Relaxed crystal structures

FeIn2VO6 (Pca21), relaxed in r2SCAN+U:
{"group": "Pca2_1", "cell": {"a": 6.654, "b": 12.274, "c": 5.807}, "sites": [["Fe", "4a", 0.125, 0.0002, 0], ["In", "4a", 0.1236, 0.7529, 0.3343], ["In", "4a", 0.1263, 0.2509, 0.3372], ["V", "4a", 0.124, 0.5041, 0.6682], ["O", "4a", 0.1218, 0.9989, 0.3347], ["O", "4a", 0.1227, 0.3352, 0.6702], ["O", "4a", 0.1255, 0.8362, 0.0003], ["O", "4a", 0.1264, 0.1637, 0.0051], ["O", "4a", 0.1257, 0.6651, 0.6673], ["O", "4a", 0.1271, 0.4981, 0.3398]]}

CaMgV2O4 (R-3m), relaxed in r2SCAN+U:
{"group": "R-3m", "cell": {"a": 3.114, "c": 30.41}, "sites": [["Ca", "3a", 0, 0, 0], ["Mg", "3b", 0, 0, 0.5], ["V", "6c", 0, 0, 0.2468], ["O", "6c", 0, 0, 0.1283], ["O", "6c", 0, 0, 0.3806]]}

Mg7VO8 (R-3m), relaxed in r2SCAN+U:
{"group": "R-3m", "cell": {"a": 2.976, "c": 58.706}, "sites": [["V", "3a", 0, 0, 0], ["Mg", "3b", 0, 0, 0.5], ["Mg", "6c", 0, 0, 0.1253], ["Mg", "6c", 0, 0, 0.2493], ["Mg", "6c", 0, 0, 0.376], ["O", "6c", 0, 0, 0.0633], ["O", "6c", 0, 0, 0.1873], ["O", "6c", 0, 0, 0.3109], ["O", "6c", 0, 0, 0.438]]}

Mg7VO8 (P4/mmm), relaxed in r2SCAN+U:
{"group": "P4/mmm", "cell": {"a": 2.988, "c": 16.875}, "sites": [["V", "1a", 0, 0, 0], ["Mg", "2h", 0.5, 0.5, 0.1266], ["Mg", "2g", 0, 0, 0.2517], ["Mg", "2h", 0.5, 0.5, 0.3758], ["Mg", "1b", 0, 0, 0.5], ["O", "1c", 0.5, 0.5, 0], ["O", "2g", 0, 0, 0.1281], ["O", "2h", 0.5, 0.5, 0.2515], ["O", "2g", 0, 0, 0.3758], ["O", "1d", 0.5, 0.5, 0.5]]}

Mg7VO8 (Pmmm), relaxed in r2SCAN+U:
{"group": "Pmmm", "cell": {"a": 2.975, "b": 5.982, "c": 8.452}, "sites": [["V", "1a", 0, 0, 0], ["Mg", "1e", 0, 0.5, 0], ["Mg", "1c", 0, 0, 0.5], ["Mg", "1g", 0, 0.5, 0.5], ["Mg", "4v", 0.5, 0.251, 0.2509], ["O", "2q", 0, 0, 0.2541], ["O", "2r", 0, 0.5, 0.2508], ["O", "2o", 0.5, 0.2591, 0], ["O", "2p", 0.5, 0.2505, 0.5]]}

Mg7VO8 (R-3m), relaxed in r2SCAN+U:
{"group": "R-3m", "cell": {"a": 2.977, "c": 117.415}, "sites": [["V", "6c", 0, 0, 0.3444], ["Mg", "6c", 0, 0, 0.0323], ["Mg", "6c", 0, 0, 0.0943], ["Mg", "6c", 0, 0, 0.1563], ["Mg", "6c", 0, 0, 0.2183], ["Mg", "6c", 0, 0, 0.2803], ["Mg", "6c", 0, 0, 0.407], ["Mg", "6c", 0, 0, 0.469], ["O", "3a", 0, 0, 0], ["O", "3b", 0, 0, 0.5], ["O", "6c", 0, 0, 0.0633], ["O", "6c", 0, 0, 0.1253], ["O", "6c", 0, 0, 0.1873], ["O", "6c", 0, 0, 0.2493], ["O", "6c", 0, 0, 0.3111], ["O", "6c", 0, 0, 0.376], ["O", "6c", 0, 0, 0.438]]}
